Relaxed structures: Im-3m Li(111) on Pm-3m CuAu3(111)

4 cells of Li(111) on 3 of CuAu3(111), with [1-10] along [1-21]; the film is strained by −0.3% and −0.3% in the plane and +0.2% along its normal. The learned potential PET-MAD placed the film on the substrate, for up to three pairs of terminations. DFT then relaxed up to 6 Å on each side of the interface, with the rest of the substrate held and the rest of the film rigid, and the same atoms of each slab alone.

The interface (Au45Cu15Li48), relaxed in r2SCAN+rVV10:
108
Lattice="0 9.7949 0 -8.4826 -4.8975 0 0 0 34.56" pbc="T T F"
Au -7.085 -4.086 6.547
Au -5.65 -1.61 6.547
Au -7.05 0.805 6.547
Au -4.257 0.812 6.547
Au -1.395 0.805 6.547
Au -8.477 3.287 6.547
Au -2.822 3.287 6.547
Au -4.223 5.702 6.547
Au -1.43 5.709 6.547
Cu -8.481 -1.628 6.725
Cu -2.826 -1.628 6.725
Cu -5.653 3.27 6.725
Au -7.06 -2.451 8.925
Au -4.248 -2.452 8.926
Cu -5.661 0.004 8.899
Au -2.828 0.01 8.927
Cu -0.006 0.004 8.899
Au -7.075 2.446 8.926
Au -4.233 2.447 8.925
Au -1.42 2.446 8.926
Au -5.656 4.907 8.927
Cu -2.833 4.901 8.899
Au -0.001 4.907 8.927
Au -1.405 7.344 8.925
Cu -5.655 -3.265 11.225
Au -7.069 -0.816 11.225
Au -4.241 -0.816 11.225
Au -1.414 -0.816 11.225
Au -5.655 1.632 11.225
Cu -2.828 1.632 11.225
Au 0 1.633 11.225
Au -7.069 4.081 11.225
Au -4.241 4.081 11.225
Au -1.414 4.081 11.225
Au -2.828 6.53 11.225
Cu 0 6.53 11.225
Au -7.067 -4.08 13.525
Au -7.068 0.805 13.528
Au -4.164 0.847 13.463
Cu -5.656 3.267 13.535
Au -2.829 3.272 13.53
Au -4.301 5.765 13.466
Au -0.008 8.077 13.461
Cu -2.826 8.16 13.47
Au -5.717 -1.617 13.586
Au -1.363 0.868 13.579
Cu 0 3.261 13.58
Au -1.394 5.644 13.598
Cu 0.001 9.476 15.634
Cu -5.371 0.161 15.653
Cu -3.119 5.081 15.654
Au -2.756 0.011 15.849
Au -4.288 -2.378 15.865
Au -1.484 7.308 15.857
Au -7.047 2.391 15.955
Au -4.217 2.522 15.967
Au -5.747 4.883 15.976
Au -7.532 -2.886 16.102
Au -7.851 -0.174 16.117
Au -1.58 3.086 16.113
Li -5.945 -1.49 17.481
Li -1.139 0.987 17.451
Li -1.382 5.405 17.457
Li -4.142 0.758 17.923
Li -5.672 3.249 17.883
Li -4.212 5.793 17.918
Li -0.077 8.138 17.909
Li -2.817 8.166 18.104
Li -0.008 3.261 18.251
Li -7.043 0.913 18.503
Li -2.892 3.229 18.485
Li -6.952 5.685 18.497
Li -5.469 -1.585 20.192
Li -1.351 0.843 20.206
Li -1.33 5.855 20.191
Li -5.503 3.362 20.427
Li -4.159 0.896 20.896
Li -8.312 3.39 20.871
Li -4.093 5.777 20.889
Li -8.338 -1.539 21.026
Li -6.923 -3.965 21.876
Li -2.676 -1.527 21.885
Li -6.946 0.927 21.865
Li -2.663 3.352 21.858
Li -5.49 -1.5 23.139
Li -1.248 0.948 23.139
Li -5.49 3.397 23.139
Li -1.248 5.846 23.139
Li -8.311 -1.501 24.013
Li -4.07 0.947 24.013
Li -8.311 3.396 24.013
Li -4.07 5.845 24.013
Li -6.896 -3.949 25.146
Li -2.655 -1.5 25.146
Li -6.896 0.948 25.146
Li -2.655 3.397 25.146
Li -5.485 -1.503 26.172
Li -1.244 0.945 26.172
Li -5.485 3.394 26.172
Li -1.244 5.843 26.172
Li -8.309 -1.498 26.832
Li -4.068 0.951 26.832
Li -8.309 3.4 26.832
Li -4.068 5.848 26.832
Li -6.894 -3.948 28.183
Li -2.653 -1.5 28.183
Li -6.894 0.949 28.183
Li -2.653 3.398 28.183

The strained slab of Im-3m Li(111) alone (Li48), relaxed in r2SCAN+rVV10:
48
Lattice="0 9.7949 0 -8.4826 -4.8975 0 0 0 25.6" pbc="T T F"
Li -5.503 -1.508 7.185
Li -1.274 0.934 7.185
Li -5.511 3.374 7.186
Li -1.267 5.828 7.186
Li -8.33 -1.517 8.433
Li -4.093 0.936 8.444
Li -8.338 3.384 8.435
Li -4.095 5.83 8.432
Li -6.92 -3.968 9.129
Li -2.682 -1.518 9.129
Li -6.922 0.933 9.13
Li -2.675 3.383 9.129
Li -5.508 -1.522 10.241
Li -1.266 0.927 10.242
Li -5.504 3.376 10.241
Li -1.265 5.827 10.241
Li -8.332 -1.52 11.316
Li -4.09 0.926 11.321
Li -8.326 3.376 11.317
Li -4.089 5.825 11.316
Li -6.915 -3.972 12.227
Li -2.671 -1.525 12.226
Li -6.914 0.923 12.228
Li -2.674 3.372 12.228
Li -5.498 -1.527 13.321
Li -1.257 0.922 13.321
Li -5.498 3.37 13.321
Li -1.257 5.819 13.321
Li -8.32 -1.528 14.195
Li -4.078 0.921 14.195
Li -8.32 3.37 14.195
Li -4.078 5.818 14.195
Li -6.905 -3.976 15.328
Li -2.663 -1.527 15.328
Li -6.905 0.922 15.328
Li -2.663 3.371 15.328
Li -5.493 -1.53 16.353
Li -1.252 0.919 16.353
Li -5.493 3.368 16.353
Li -1.252 5.816 16.353
Li -8.318 -1.524 17.014
Li -4.077 0.924 17.014
Li -8.318 3.373 17.014
Li -4.077 5.822 17.014
Li -6.903 -3.975 18.365
Li -2.661 -1.526 18.365
Li -6.903 0.923 18.365
Li -2.661 3.371 18.365
